Relaxed structures from a DFT study of interstitial Si in RhSi (Pnma)

They can include metastable forms and reference structures, such as a clean host or a free molecule. Learned potentials proposed many of the starting structures, and made any amorphous part.

A periodic cell (Rh48Si49), relaxed in r2SCAN:
97
Lattice="0 -9.2694 6.3786 0 9.2694 6.3786 -11.0889 0 -6.3786" pbc="T T T"
Rh -11.072 0.741 -5.079
Si -10.06 -2.317 -2.803
Si -10.055 0.778 -2.817
Si -10.07 3.867 -2.82
Rh -8.325 -3.872 -1.91
Rh -8.325 -0.763 -1.91
Rh -8.33 2.309 -1.892
Rh -11.085 -6.974 -1.276
Rh -5.553 -0.783 -1.322
Rh -11.084 2.339 -1.276
Rh -5.56 2.277 -1.294
Rh -11.082 5.416 -1.284
Si -7.308 -5.396 -0.365
Si -7.328 -2.318 -0.393
Si -1.73 0.732 -0.37
Si -7.308 0.761 -0.365
Si -7.325 3.827 -0.35
Si -3.797 -0.788 0.336
Si -9.334 -6.951 0.374
Si -9.335 -3.873 0.372
Si -9.335 -0.762 0.373
Si -3.789 2.223 0.352
Si -9.334 2.317 0.374
Si -9.325 5.404 0.376
Rh -5.557 -2.318 1.235
Rh -11.071 -5.448 1.306
Rh -5.54 -5.383 1.277
Rh -5.54 0.748 1.277
Rh -11.071 0.813 1.306
Rh -5.551 3.76 1.289
Rh -11.072 3.893 1.3
Rh -11.075 6.952 1.304
Rh -8.306 -8.481 1.905
Rh -8.311 -5.406 1.908
Rh -8.318 -2.318 1.9
Rh -2.77 -2.317 1.917
Rh -2.756 0.706 1.908
Rh -8.31 0.771 1.908
Rh -8.306 3.847 1.905
Rh -8.294 6.952 1.9
Rh -2.73 3.669 1.978
Si -6.586 -6.918 2.844
Si -6.592 -3.877 2.801
Si -1.01 -3.849 2.845
Si -6.592 -0.758 2.801
Si -1.01 -0.785 2.845
Si -6.587 2.283 2.844
Si -6.562 5.387 2.787
Si -6.562 8.517 2.787
Si -0.973 2.26 2.861
Si -4.63 -2.317 3.398
Si -4.518 -5.487 3.523
Si -4.518 0.852 3.523
Si -4.527 6.952 3.522
Si -4.526 -8.499 3.565
Si -10.061 -2.318 3.562
Si -10.07 0.767 3.558
Si -10.055 3.857 3.562
Si -4.526 3.864 3.565
Rh -2.773 5.434 4.446
Rh -2.773 8.47 4.446
Rh -2.769 -6.974 4.51
Rh -8.307 -3.884 4.487
Rh -2.791 -3.948 4.533
Rh -8.307 -0.751 4.487
Rh -2.791 -0.687 4.533
Rh -8.33 2.326 4.486
Rh -2.769 2.339 4.51
Rh -5.54 -3.995 5.065
Rh -0.004 -3.894 5.105
Rh -11.081 -0.782 5.094
Rh -0.004 -0.741 5.105
Rh -5.54 -0.64 5.065
Rh -5.56 2.357 5.084
Rh -5.553 5.417 5.057
Si -4.037 -2.318 5.691
Si -1.715 -5.477 6.043
Si -7.335 -2.317 5.991
Si -1.603 -2.317 5.973
Si -7.325 0.808 6.029
Si -1.715 0.842 6.043
Si -1.73 3.902 6.008
Si -1.728 6.952 6.005
Si -3.789 2.412 6.731
Si -3.797 5.423 6.715
Si -9.325 -0.769 6.755
Si -3.767 -4.176 6.96
Si -3.767 -0.458 6.959
Rh -5.535 -2.317 7.602
Rh 0 -2.317 7.689
Rh -5.551 0.874 7.668
Rh -2.813 -2.317 8.186
Rh -2.756 3.929 8.287
Rh -2.73 0.966 8.356
Si -1.02 -3.877 9.183
Si -1.02 -0.757 9.184
Si -0.973 2.374 9.24

A periodic cell (Rh48Si49), relaxed in r2SCAN:
97
Lattice="0 -9.2694 6.3786 0 9.2694 6.3786 -11.0889 0 -6.3786" pbc="T T T"
Rh -11.08 0.749 -5.072
Si -10.057 3.918 -2.862
Si -10.043 -2.392 -2.845
Si -10.056 0.788 -2.821
Rh -8.322 -3.883 -1.91
Rh -8.337 -0.771 -1.91
Rh -8.335 2.318 -1.906
Rh -11.073 -3.942 -1.297
Rh -5.558 -0.775 -1.283
Rh -5.555 2.308 -1.274
Si -7.295 -5.408 -0.366
Si -7.304 -2.316 -0.384
Si -7.282 0.78 -0.372
Si -7.303 3.849 -0.375
Si -1.748 0.756 -0.315
Si -9.333 2.321 0.337
Si -9.315 5.375 0.346
Si -9.331 -6.95 0.372
Si -9.302 -3.849 0.353
Si -3.795 -0.781 0.418
Si -9.279 -0.745 0.354
Si -3.786 2.292 0.429
Rh -5.531 -5.418 1.276
Rh -11.065 -5.319 1.264
Rh -5.546 -2.337 1.282
Rh -11.04 0.812 1.332
Rh -5.502 0.765 1.299
Rh -11.068 3.834 1.276
Rh -5.545 3.851 1.283
Rh -11.062 6.85 1.276
Rh -8.313 -8.487 1.894
Rh -8.305 -5.397 1.889
Rh -2.768 -2.381 1.912
Rh -8.321 -2.302 1.886
Rh -8.28 0.796 1.896
Rh -8.3 3.837 1.885
Rh -2.77 3.926 1.882
Rh -8.301 6.921 1.891
Rh -2.724 0.728 2.058
Si -0.986 -0.899 2.733
Si -0.995 2.424 2.698
Si -6.584 -6.937 2.835
Si -6.577 -3.884 2.804
Si -1.019 -3.926 2.823
Si -6.554 -0.777 2.809
Si -6.543 2.313 2.831
Si -6.582 5.406 2.811
Si -6.574 8.513 2.805
Si -4.551 -5.46 3.528
Si -4.575 -2.399 3.525
Si -10.043 3.809 3.535
Si -4.592 3.946 3.509
Si -4.54 6.977 3.536
Si -4.556 -8.499 3.571
Si -10.044 -2.294 3.569
Si -10.03 0.775 3.578
Si -4.522 0.777 3.627
Rh -2.806 -4.019 4.45
Rh -2.827 2.646 4.429
Rh -2.785 -6.994 4.518
Rh -8.327 -3.868 4.461
Rh -8.311 -0.773 4.471
Rh -8.314 2.319 4.475
Rh -2.795 5.515 4.474
Rh -2.785 8.492 4.515
Rh -2.777 -1.1 4.55
Si -1.623 0.811 4.557
Rh -0.019 2.446 5.029
Rh -0.002 -6.973 5.109
Rh -5.571 -3.914 5.079
Rh -0.011 -0.859 5.056
Rh -11.084 -0.765 5.133
Rh -5.553 -0.826 5.06
Rh -5.549 2.364 5.076
Rh -5.567 5.447 5.081
Rh -0.003 5.448 5.074
Si -1.757 -5.489 6.042
Si -1.742 -2.697 6.019
Si -7.314 -2.338 6.001
Si -7.291 0.782 5.998
Si -1.741 3.942 6.043
Si -1.747 6.96 6.044
Si -3.853 -3.879 6.747
Si -3.746 2.317 6.684
Si -3.811 5.395 6.732
Si -9.31 -0.781 6.762
Si -3.986 -0.733 6.794
Si -1.65 -0.453 6.787
Rh -5.548 -2.33 7.654
Rh -0.007 -2.23 7.663
Rh -5.555 0.834 7.656
Rh -2.744 -2.271 8.242
Rh -2.789 0.853 8.334
Rh -2.76 3.842 8.267
Si -1.017 -3.819 9.208
Si -1.026 2.332 9.233
Si -0.991 -0.732 9.312

A periodic cell (Rh48Si49), relaxed in r2SCAN:
97
Lattice="0 -9.2694 6.3786 0 9.2694 6.3786 -11.0889 0 -6.3786" pbc="T T T"
Rh -11.069 0.808 -5.003
Si -9.96 2.6 -3.505
Si -10.069 -2.387 -2.849
Si -10.091 0.467 -2.686
Rh -8.315 -3.88 -1.932
Rh -8.311 -0.849 -1.896
Rh -8.282 2.298 -1.881
Rh -5.552 -0.787 -1.279
Rh -11.083 2.319 -1.347
Rh -5.541 2.297 -1.28
Rh -11.083 5.408 -1.347
Si -7.25 -5.408 -0.419
Si -7.275 -2.344 -0.352
Si -7.294 0.74 -0.367
Si -7.284 3.862 -0.38
Si -1.779 0.8 -0.328
Si -9.302 -6.985 0.265
Si -9.302 -3.83 0.265
Si -9.335 2.338 0.335
Si -9.335 5.386 0.335
Si -9.328 -0.775 0.412
Si -3.79 -0.805 0.358
Si -3.808 2.293 0.378
Rh -11.076 -5.408 1.222
Rh -5.535 -5.408 1.292
Rh -5.552 -2.322 1.305
Rh -5.537 0.747 1.289
Rh -11.081 0.819 1.275
Rh -11.08 3.862 1.257
Rh -5.536 3.861 1.281
Rh -11.081 6.903 1.276
Rh -11.068 -2.355 1.375
Rh -8.278 -5.407 1.833
Rh -8.336 -8.454 1.931
Rh -8.335 -2.362 1.931
Rh -2.772 -2.34 1.898
Rh -2.775 0.723 1.909
Rh -8.31 0.8 1.884
Rh -8.302 3.862 1.877
Rh -2.796 3.861 1.906
Rh -8.31 6.922 1.884
Si -1.038 -3.885 2.811
Si -6.563 -0.766 2.827
Si -1.042 -0.831 2.815
Si -6.548 2.313 2.801
Si -1.21 2.319 2.807
Si -6.548 5.41 2.802
Si -6.564 8.489 2.826
Si -6.495 -6.955 2.852
Si -9.961 -4.149 2.875
Si -6.495 -3.861 2.852
Si -10.069 0.84 3.529
Si -10.062 3.861 3.514
Si -4.519 -8.515 3.566
Si -4.514 -5.408 3.58
Si -4.519 -2.301 3.567
Si -4.535 0.756 3.555
Si -4.559 3.861 3.56
Si -4.536 6.967 3.555
Si -10.091 -2.012 3.689
Rh -8.315 2.333 4.446
Rh -2.783 -6.963 4.483
Rh -2.783 -3.854 4.483
Rh -8.282 -3.843 4.498
Rh -2.774 -0.788 4.489
Rh -8.31 -0.699 4.484
Rh -2.806 2.307 4.497
Rh -2.806 5.417 4.497
Rh -2.774 8.511 4.489
Rh -0.015 -6.915 5.084
Rh -0.015 -3.902 5.084
Rh -5.541 -3.843 5.099
Rh -5.552 -0.759 5.1
Rh -5.551 2.304 5.094
Rh -5.551 5.418 5.094
Rh -0.018 -0.939 5.18
Si -1.805 -5.408 5.99
Si -7.293 -2.287 6.012
Si -7.276 0.798 6.027
Si -1.717 0.773 5.987
Si -1.727 3.862 5.984
Si -1.718 6.95 5.988
Si -1.78 -2.347 6.051
Si -3.79 -0.741 6.736
Si -3.788 2.322 6.747
Si -3.788 5.401 6.748
Si -3.807 -3.84 6.756
Si -9.327 -0.771 6.792
Rh -5.537 -2.294 7.668
Rh -5.552 0.776 7.684
Rh -2.775 -2.269 8.287
Rh -2.772 0.794 8.276
Rh -2.769 3.862 8.283
Si -1.21 -3.865 9.186
Si -1.042 -0.716 9.193
Si -1.038 2.339 9.188
Rh -0.017 -0.61 11.558

A periodic cell (Rh48Si49), relaxed in r2SCAN:
97
Lattice="0 -9.2694 6.3786 0 9.2694 6.3786 -11.0889 0 -6.3786" pbc="T T T"
Rh -11.082 0.762 -5.066
Si -10.048 3.897 -2.853
Si -10.072 -2.337 -2.797
Si -10.073 0.792 -2.796
Rh -8.329 -3.878 -1.914
Rh -8.341 -0.772 -1.909
Rh -8.329 2.333 -1.914
Rh -11.084 -3.964 -1.298
Rh -5.56 -0.772 -1.314
Rh -5.562 2.286 -1.309
Rh -11.084 2.42 -1.298
Si -7.301 -5.408 -0.384
Si -7.31 -2.321 -0.386
Si -7.31 0.776 -0.385
Si -7.301 3.863 -0.384
Si -1.749 0.756 -0.345
Si -9.31 -3.897 0.34
Si -9.31 2.353 0.341
Si -9.326 -6.963 0.356
Si -9.3 -0.772 0.378
Si -3.818 -0.772 0.365
Si -3.816 2.277 0.361
Si -9.326 5.418 0.356
Rh -11.075 -5.447 1.285
Rh -5.55 -5.385 1.267
Rh -5.553 -2.308 1.275
Rh -5.553 0.763 1.276
Rh -5.55 3.84 1.267
Rh -11.075 3.902 1.285
Rh -11.082 6.962 1.313
Rh -8.31 -8.487 1.9
Rh -8.305 -5.415 1.883
Rh -8.328 -2.339 1.882
Rh -2.773 -2.29 1.923
Rh -2.773 0.745 1.923
Rh -8.328 0.794 1.882
Rh -2.777 3.84 1.86
Rh -8.305 3.871 1.883
Rh -8.31 6.942 1.9
Si -6.579 -6.946 2.808
Si -6.564 -3.857 2.811
Si -1.02 -3.86 2.804
Si -6.573 -0.773 2.807
Si -1.019 -0.772 2.848
Si -6.565 2.312 2.811
Si -1.02 2.315 2.805
Si -6.579 5.402 2.808
Si -6.575 8.497 2.794
Si -4.536 -8.51 3.524
Si -4.573 -5.464 3.508
Si -10.048 3.828 3.525
Si -4.573 3.92 3.508
Si -4.536 6.965 3.524
Si -10.042 -2.332 3.568
Si -4.525 -2.333 3.565
Si -10.042 0.787 3.568
Si -4.526 0.788 3.565
Rh -2.816 -4.056 4.392
Rh -2.817 2.511 4.392
Rh -2.79 -7.019 4.462
Rh -8.324 -3.861 4.462
Rh -8.317 -0.773 4.47
Rh -8.324 2.316 4.462
Rh -2.79 5.474 4.461
Rh -2.776 8.497 4.452
Rh -2.732 -0.772 4.563
Rh -0.006 -6.976 5.093
Rh -5.564 -3.903 5.064
Rh -11.077 -0.772 5.134
Rh -5.546 -0.773 5.059
Rh -0.011 -0.773 5.146
Rh -5.564 2.358 5.064
Rh -5.562 5.438 5.069
Rh -0.006 5.432 5.093
Si -1.779 -2.632 5.79
Si -1.778 1.087 5.79
Si -1.757 -5.502 6.018
Si -7.3 -2.328 5.997
Si -7.3 0.783 5.997
Si -1.757 3.957 6.017
Si -1.749 6.968 6.033
Si -3.831 -3.932 6.706
Si -3.831 2.387 6.706
Si -3.816 5.447 6.74
Si -9.307 -0.772 6.762
Si -3.943 -0.772 6.775
Si -1.508 -0.772 7.057
Rh -5.542 -2.349 7.643
Rh -5.542 0.804 7.643
Rh -0.006 -2.45 7.683
Rh -0.006 0.905 7.683
Rh -2.755 -2.402 8.215
Rh -2.755 0.858 8.215
Rh -2.777 3.884 8.238
Si -1.028 -3.941 9.225
Si -1.028 2.397 9.225
Si -0.916 -0.773 9.35
